Relaxed surfaces of Al4SbAs3 (P-43m)

Miller indices refer to the conventional cell with roughly a = 5.8 Å. A slab's termination, or an adsorbate's site, needn't be the most stable one. Unless it was free, the lattice is the bulk crystal's, which may come from another functional.

A (110) slab (12 Al, 9 As and 3 Sb atoms), relaxed in PBEsol with the first 8 atoms held:
24
Lattice="5.7962 0 0 0 8.1971 0 0 0 24.6013" pbc="T T F"
Al 1.502 4.099 11.239
As 2.898 2.049 11.313
As 2.898 6.148 11.313
Al 1.502 0 11.388
As 0 0 13.363
Al 4.294 1.974 13.363
Sb 0 4.099 13.363
Al 4.294 6.223 13.363
As 3.083 2.125 7.048
As 3.083 6.072 7.048
Al 2.048 0 7.674
Al 1.819 4.099 7.727
Sb 5.766 0 9.234
Al 4.248 2.14 9.218
Al 4.248 6.057 9.218
As 5.753 4.099 9.288
As 2.849 2.023 15.373
As 2.849 6.174 15.373
Al 1.396 0 15.466
Al 1.484 4.099 15.548
Al 4.757 2.097 16.883
Al 4.757 6.1 16.883
As 0.122 4.099 17.604
Sb 0.198 0 17.855

A (311) slab (24 Al, 18 As and 6 Sb atoms), relaxed in PBEsol with the first 16 atoms held:
48
Lattice="8.1971 0 0 4.0985 13.5933 0 0 0 23.5349" pbc="T T F"
As 2.049 5.561 10.635
As 6.148 5.561 10.635
As 4.099 12.358 10.635
Sb 8.197 12.358 10.635
Al 6.223 8.01 11.024
Al 10.171 8.01 11.024
Al 4.099 1.326 11.088
Al 8.197 1.191 11.152
As 2.049 1.854 12.383
As 6.148 1.854 12.383
Sb 4.099 8.65 12.383
As 8.197 8.65 12.383
Al 2.124 4.303 12.772
Al 6.073 4.303 12.772
Al 4.099 11.212 12.836
Al 8.197 11.077 12.9
Sb 3.251 6.061 6.851
As 6.926 12.824 7.033
As 9.452 12.851 7.01
As 8.751 6.16 7.066
Al 2.292 1.309 8.103
Al 5.877 1.333 8.088
Al 3.99 8.238 8.084
Al 8.329 8.286 8.082
Sb 8.184 2.425 8.726
As 6.147 9.22 8.792
As 10.269 9.447 8.937
As 4.083 2.671 8.971
Al 6.117 11.758 9.208
Al 10.289 11.908 9.218
Al 8.248 5.106 9.288
Al 4.048 5.151 9.306
As 6.111 11.848 14.043
As 4.085 4.997 14.054
Sb 8.242 5.003 14.131
As 10.273 11.803 14.055
Al 1.954 0.703 14.616
Al 6.08 0.61 14.667
Al 8.171 7.566 14.72
Al 4.104 7.45 14.768
Al 6.863 10.081 15.533
Al 7.375 3.053 15.623
Al 4.807 3.194 15.55
Al 9.491 10.059 15.554
As 8.151 0.852 15.996
As 6.124 7.898 16.094
As 10.249 7.874 16.068
Sb 3.951 0.898 16.308

A (320) slab (28 Al, 21 As and 7 Sb atoms), relaxed in PBEsol with the first 24 atoms held:
56
Lattice="5.7962 0 0 0 20.8985 0 0 0 26.724" pbc="T T F"
As 0 7.234 11.159
As 2.898 17.683 11.159
Al 4.294 9.17 11.546
Al 1.502 19.707 11.487
As 2.898 0.804 11.963
Sb 0 11.253 11.963
Al 1.502 2.799 12.438
Al 4.294 13.336 12.379
As 2.898 4.823 12.767
As 0 15.272 12.767
Al 1.502 6.847 13.095
Al 4.294 17.208 13.154
As 2.898 8.842 13.57
Sb 0 19.291 13.57
Al 4.294 0.475 13.987
Al 1.502 10.836 14.046
As 0 2.411 14.374
As 2.898 12.861 14.374
Al 1.502 14.885 14.703
Al 4.294 4.347 14.761
Sb 0 6.43 15.178
As 2.898 16.88 15.178
Al 4.294 8.513 15.594
Al 1.502 18.874 15.653
As 2.447 18.197 7.448
As 3.017 1.532 7.772
Al 1.745 20.37 8.223
Sb 0.561 16.474 8.324
As 3.091 5.711 8.593
Al 2.033 3.501 8.796
Al 4.304 18.043 9.126
As 3.142 9.611 9.418
Al 1.904 7.544 9.657
As 5.62 20.11 9.656
Al 4.204 1.157 9.886
Sb 5.754 3.231 10.35
As 3.11 13.776 10.272
Al 2.106 11.6 10.417
Al 4.267 5.344 10.712
Al 1.496 15.649 10.73
As 2.881 0.042 15.958
As 0.055 10.427 16.072
Al 4.426 12.463 16.242
Al 1.406 1.982 16.427
Al 4.815 16.593 16.649
As 2.966 4.005 16.81
Al 2.336 10.777 17.057
Sb 0.264 14.342 17.12
Al 1.612 6.05 17.295
Al 4.806 20.469 17.366
As 2.839 8.231 17.654
As 0.203 18.42 17.72
Al 4.545 6.588 17.786
Al 4.942 3.614 18.241
Sb 0.297 1.379 18.795
As 0.228 5.55 19.295

A (100) slab (24 Al, 18 As and 6 Sb atoms), relaxed in PBEsol with the first 28 atoms held:
48
Lattice="5.7962 0 0 0 11.5924 0 0 0 31.6686" pbc="T T F"
Sb 0 0 11.434
As 2.898 2.898 11.434
Sb 0 5.796 11.434
As 2.898 8.694 11.434
Al 4.294 1.502 12.936
Al 1.502 4.294 12.936
Al 4.294 7.298 12.936
Al 1.502 10.09 12.936
As 2.898 0 14.332
As 0 2.898 14.332
As 2.898 5.796 14.332
As 0 8.694 14.332
Al 1.502 1.502 15.728
Al 4.294 4.294 15.728
Al 1.502 7.298 15.728
Al 4.294 10.09 15.728
Sb 0 0 17.23
As 2.898 2.898 17.23
Sb 0 5.796 17.23
As 2.898 8.694 17.23
Al 4.294 1.502 18.732
Al 1.502 4.294 18.732
Al 4.294 7.298 18.732
Al 1.502 10.09 18.732
As 2.898 0 20.128
As 0 2.898 20.128
As 2.898 5.796 20.128
As 0 8.694 20.128
As 0.172 3.066 8.431
As 2.73 5.624 8.431
As 0.172 8.863 8.431
As 2.73 11.42 8.431
Al 4.51 1.286 8.771
Al 4.51 7.083 8.771
Al 1.539 1.528 9.892
Al 4.268 4.257 9.892
Al 1.539 7.324 9.892
Al 4.268 10.053 9.892
Al 1.45 1.453 21.552
Al 4.343 4.346 21.552
Al 1.45 7.249 21.552
Al 4.343 10.142 21.552
Al 1.468 4.328 22.824
Al 1.468 10.125 22.824
As 3.106 2.69 22.962
As 3.106 8.486 22.962
Sb 5.519 0.277 23.306
Sb 5.519 6.074 23.306

A (320) slab (28 Al, 21 As and 7 Sb atoms), relaxed in PBEsol with the first 20 atoms held:
56
Lattice="5.7962 0 0 0 20.8985 0 0 0 25.1164" pbc="T T F"
As 2.898 4.823 10.742
As 0 15.272 10.742
Al 1.502 6.847 11.071
Al 4.294 17.208 11.13
As 2.898 8.842 11.546
Sb 0 19.291 11.546
Al 4.294 0.475 11.963
Al 1.502 10.836 12.022
As 0 2.411 12.35
As 2.898 12.861 12.35
Al 4.294 4.347 12.737
Al 1.502 14.885 12.678
Sb 0 6.43 13.154
As 2.898 16.88 13.154
Al 4.294 8.513 13.57
Al 1.502 18.874 13.629
As 2.898 0 13.958
As 0 10.449 13.958
Al 1.502 2.024 14.286
Al 4.294 12.385 14.345
As 3.175 9.625 7.408
As 0.22 20.031 7.436
Sb 0.029 3.384 7.926
Al 2.333 7.416 8.056
As 2.934 13.899 8.133
Al 5.313 17.758 8.114
Al 2.07 11.613 8.335
Al 4.799 1.005 8.431
Al 4.173 5.435 8.699
Al 1.34 15.806 8.716
As 0.081 7.233 9.101
As 3.006 17.652 9.092
Al 1.636 19.728 9.418
Al 4.391 9.19 9.498
Sb 5.778 11.369 9.915
As 2.875 0.902 9.975
Al 1.357 2.924 10.228
Al 4.167 13.472 10.237
As 2.974 3.995 14.859
Sb 0.073 14.439 14.919
Al 4.238 16.555 15.225
Al 1.493 6.019 15.312
As 2.712 8.159 15.529
As 5.591 18.571 15.52
Al 1.279 10.198 16.018
Al 4.095 20.54 16.039
Al 4.891 3.927 16.457
As 3.101 11.879 16.463
Sb 0.274 1.376 16.57
Al 2.148 14.284 16.561
Al 4.65 7.954 16.95
Al 1.672 18.366 17.006
As 0.163 5.889 17.424
As 3.101 16.364 17.425
As 2.284 20.633 17.802
Sb 5.08 10.45 17.892
